Trigonal CrZrAs2 from first principles

This crystal was derived from CrHfAs2 (P-3m1; itself a constructed crystal) by replacing Hf by Zr.

We optimised the atoms and lattice with plane-wave r2SCAN, keeping the symmetry. For comparison we relaxed it with the hybrid HSE06, PBEsol and the machine-learned potential SevenNet-0.

Computing times, on virtual CPUs of a shared AMD EPYC server
Method | k-points | One run
r2SCAN | 13×13×3 | 2.2 min on 1 CPU
PBEsol | 13×13×3 | 82 s on 1 CPU
r2SCAN+rVV10 | 13×13×3 | 96 s on 1 CPU
HSE06 | 11×11×3 | 78 s on 16 CPUs
SevenNet-0 | n/a | under 1 s on 1 CPU
PBEsol+DMFT (w2dynamics) | 16×16×8 | not given
One run is the wall time to compute the 8-atom cell from scratch, at fixed geometry with those k-points, plus any analysis of its bands, orbitals and charges, which differs between methods. DMFT's k-points and times are for primitive cells, which can have fewer atoms, and one run covers its bands and all the iterations of its loop.

r2SCAN tends to overstate a metal's moments. HSE06 tends to make a metal's bands too wide and its moments too large, so a GGA is often nearer to measurement. The density of states is a broadened average over interpolated bands, and can be 20% or more from the value at the Fermi level itself. Bulk CrZrAs2 was computed with one antiparallel order, which can lower its symmetry. At its relaxed geometry under PBEsol, the parallel order ends about 20 meV per magnetic atom higher, and no other order was tried. That test may not hold for r2SCAN, which finds much larger moments.

Formation energy (eV/atom): r2SCAN gives −0.863, HSE06 gives −0.872, PBEsol gives −0.660, SevenNet-0 gives −0.660
Volume per atom (Å³): r2SCAN gives 18.78, HSE06 gives 18.76, PBEsol gives 17.80, SevenNet-0 gives 18.86
Bulk modulus (GPa): PBEsol gives 121, SevenNet-0 gives 117
Density of states within 0.4 eV of E_F (states/eV per atom): r2SCAN gives 0.43, HSE06 gives 0.35, PBEsol gives 0.50
Shear modulus (GPa): PBEsol gives 70, SevenNet-0 gives 47
Debye temperature from elasticity (K): PBEsol gives 407, SevenNet-0 gives 340

It has no band gap in r2SCAN, and the states at the Fermi level are mainly Zr d and Cr d. It has none in HSE06 either. Dynamical mean-field theory (PBEsol+DMFT in w2dynamics; U = 4.5 eV and J = 0.7 eV on Cr d; a static U of 2 eV on As p) describes the paramagnet at 600 K. Such results depend on U and J, and some true Mott insulators stay metals. The paramagnet is a bad metal, in which d electrons of Cr scatter too strongly to form quasiparticles, so it has no mass enhancement. It has unscreened d moments of up to 3.2 μB.

At 0 K, r2SCAN finds no imaginary vibration at the zone centre.

Trigonal, P-3m1 (No. 164), with a = 3.720 Å, c = 6.265 Å
Cr 1b (0, 0, 1/2)
As 2d (1/3, 2/3, 0.275)
Zr 1a (0, 0, 0)